Relaxed structures from a DFT study of these cases:
- (cyclopentadienyl)tris(dimethylamido)hafnium adsorbed on a full inhibitor layer of 3-hexyne (bound by hexyne + H* → C6H11*; 2.5 per nm²) on amorphous HfO2 with 6.7 OH per nm²
- the reaction O-H* + HfCp(NMe2)3 → O-Hf(C5H5)(NMe2)2* + HNMe2 (HfCp(NMe2)3 = (cyclopentadienyl)tris(dimethylamido)hafnium) at a full inhibitor layer of 3-hexyne (bound by hexyne + H* → C6H11*; 2.5 per nm²) on amorphous HfO2 with 6.7 OH per nm²
- the reaction O-[C6H11]* + HfCp(NMe2)3 → O-Hf(C5H5)(NMe2)2* + [C6H11]NMe2 (HfCp(NMe2)3 = (cyclopentadienyl)tris(dimethylamido)hafnium) at a full inhibitor layer of 3-hexyne (bound by hexyne + H* → C6H11*; 2.5 per nm²) on amorphous HfO2 with 6.7 OH per nm²
- (cyclopentadienyl)tris(dimethylamido)hafnium adsorbed on a full inhibitor layer of 3-hexyne (bound by hexyne + H* → C6H11*; 2.5 per nm²), less one molecule per cell, on amorphous HfO2 with 6.7 OH per nm²
- the reaction O-H* + HfCp(NMe2)3 → O-Hf(C5H5)(NMe2)2* + HNMe2 (HfCp(NMe2)3 = (cyclopentadienyl)tris(dimethylamido)hafnium) at a full inhibitor layer of 3-hexyne (bound by hexyne + H* → C6H11*; 2.5 per nm²), less one molecule per cell, on amorphous HfO2 with 6.7 OH per nm²
- the reaction O-[C6H11]* + HfCp(NMe2)3 → O-Hf(C5H5)(NMe2)2* + [C6H11]NMe2 (HfCp(NMe2)3 = (cyclopentadienyl)tris(dimethylamido)hafnium) at a full inhibitor layer of 3-hexyne (bound by hexyne + H* → C6H11*; 2.5 per nm²), less one molecule per cell, on amorphous HfO2 with 6.7 OH per nm²

They can include metastable forms and reference structures, such as a clean host or a free molecule. Learned potentials proposed many of the starting structures, and made any amorphous part.

A slab (C15H40Hf29N2O63), relaxed in r2SCAN+rVV10 with the first 49 atoms held:
149
Lattice="11.0452 0 0 -0.3012 10.8186 0 0 0 32.5" pbc="T T F"
H 3.936 6.808 6
O 4.147 7.473 6.655
H 0.503 1.544 7.021
H 2.618 3.776 7.005
O 1.034 0.885 7.479
O 1.971 3.436 7.627
H 6.892 8.544 7.691
O 1.544 9.102 7.869
O 9.528 8.735 8.066
Hf 3.057 7.979 8.209
H 4.377 10.627 8.22
O 2.018 6.307 8.3
O 4.565 9.685 8.312
O 6.901 8.257 8.61
Hf -0.088 9.996 8.559
O 10.165 4.413 8.75
Hf 2.333 1.742 8.914
O 4.261 1.958 8.916
Hf 1.026 4.792 8.981
H 6.879 6.044 8.958
O 9.872 0.572 9.287
O 6.962 5.309 9.578
O 7.571 2.533 9.751
Hf 8.725 8.243 9.782
O 1.72 0.124 9.932
Hf 5.617 9.168 10.042
O 1.548 3.061 10.13
Hf 8.717 4.309 10.109
O 3.958 7.954 10.117
Hf 5.618 2.347 10.356
O 9.403 6.454 10.389
O 10.53 9.066 10.431
O 5.564 0.263 10.567
Hf 8.797 1.012 10.78
O 7.66 9.826 10.836
O 0.983 5.385 10.872
O 5.046 4.194 10.951
O 6.887 7.56 10.973
O 9.74 2.813 11.216
Hf 6.206 5.764 11.69
O 1.466 8.172 11.661
Hf 0.733 10.249 11.7
Hf -0.152 6.857 11.828
Hf 0.517 3.438 11.92
O 7.726 4.499 11.956
O 4.279 2.079 12.061
O 6.846 1.814 12.203
Hf 3.387 7.977 12.179
O 5.192 9.052 12.168
O 9.964 0.183 12.264
O 0.999 1.493 12.36
O 4.181 6.134 12.356
Hf 5.173 0.311 12.646
O 10.282 5.042 12.602
O 2.781 10.196 12.572
Hf 4.036 3.946 12.823
O 9.41 8.113 12.814
Hf 7.383 8.686 12.753
O 2.059 4.032 13.144
O 6.79 6.875 13.475
O 6.719 10.463 13.476
Hf 7.466 3.164 13.586
O 5.802 4.348 13.62
O 0.44 9.912 13.733
O 0.407 6.859 13.909
Hf 10.77 1.068 13.996
O -0.053 3.154 14.209
O 3.008 8.106 14.24
O 8.846 1.767 14.311
O 4.496 0.027 14.555
Hf 10.258 5.145 14.59
O 3.844 2.745 14.688
Hf 2.257 10.087 14.746
Hf 10.151 8.623 14.758
O 6.475 1.895 14.94
O 8.299 4.718 14.855
O 7.897 8.752 14.892
H 5.723 5.02 14.966
Hf 7.859 0.182 15.148
O 1.532 1.216 15.098
Hf 1.882 3.322 15.097
O 3.202 5.176 15.161
Hf 7.494 6.69 15.396
Hf 1.92 6.818 15.354
O 9.583 10.53 15.386
O 9.53 6.845 15.61
O 0.779 5.01 15.845
Hf 4.785 1.503 15.93
O 5.828 5.491 15.875
O 0.983 8.627 15.862
O 3.361 0.013 16.693
O 6.516 0.198 16.742
Hf 4.182 4.885 16.931
O 2.797 3.242 17.058
O 3.079 6.754 17.097
O 5.393 3.102 17.238
H 6.339 3.265 17.153
O 7.14 7.348 17.246
H 2.637 0.277 17.27
H 6.081 10.209 17.282
H 4.871 8.455 17.451
H 3.049 7.197 17.949
H 2.475 3.111 18.004
H 9.458 8.304 17.979
H 1.103 5.107 18.33
C 6.73 8.06 18.288
C 5.503 8.63 18.321
H 0.641 6.806 18.467
H 8.811 9.88 18.46
C 9.039 8.87 18.813
H 2.819 9.105 18.825
O 4.098 5.145 18.899
C 0.631 5.839 18.993
H 2.983 0.956 19.145
H 10.622 5.542 19.099
H 0.651 1.626 19.227
H 4.854 10.485 19.193
C 7.784 8.181 19.353
C 4.878 9.413 19.438
H 4.246 2.132 19.522
H 9.807 8.947 19.584
H 8.047 7.168 19.682
C 3.442 8.966 19.716
C 3.255 1.78 19.82
N 2.283 2.863 19.753
C 0.94 2.359 19.996
H 0.214 3.173 19.975
H 3.406 7.909 20.002
H 7.401 8.719 20.221
N 1.289 5.912 20.292
Hf 2.959 4.75 20.396
H 5.47 9.328 20.353
H 2.988 9.547 20.523
H 0.703 7.899 20.688
H 3.328 1.341 20.827
H 0.858 1.853 20.97
C 0.63 6.891 21.124
H 10.603 6.666 21.227
H 5.603 6.034 21.465
H 5.451 3.364 21.65
C 4.802 5.476 21.928
C 4.717 4.067 22.016
H 1.065 6.923 22.122
C 3.623 6.019 22.487
H 3.381 7.07 22.549
C 3.487 3.74 22.643
H 3.127 2.743 22.851
C 2.813 4.946 22.934
H 1.839 5.032 23.392

A molecule (C8H17N), relaxed in r2SCAN+rVV10:
26
C8H17N
H -0.645 1.298 -1.294
C 1.96 -0.74 1.356
C 0.642 -1.216 0.742
C -0.23 -0.095 0.225
C -0.01 0.479 -0.974
C 1.013 0.056 -1.981
C 0.378 -0.497 -3.26
H 2.549 -0.191 0.621
H 2.555 -1.585 1.708
H 1.79 -0.07 2.2
H 0.076 -1.807 1.465
H 0.86 -1.894 -0.085
H 1.636 0.919 -2.246
H 1.696 -0.687 -1.566
H -0.203 -1.395 -3.043
H 1.135 -0.75 -4.007
H -0.3 0.235 -3.703
C -2.226 1.251 0.547
N -1.312 0.252 1.05
C -1.032 0.44 2.464
H -2.598 0.954 -0.433
H -3.069 1.33 1.233
H -1.763 2.247 0.453
H -0.435 -0.379 2.856
H -0.493 1.382 2.66
H -1.973 0.465 3.014
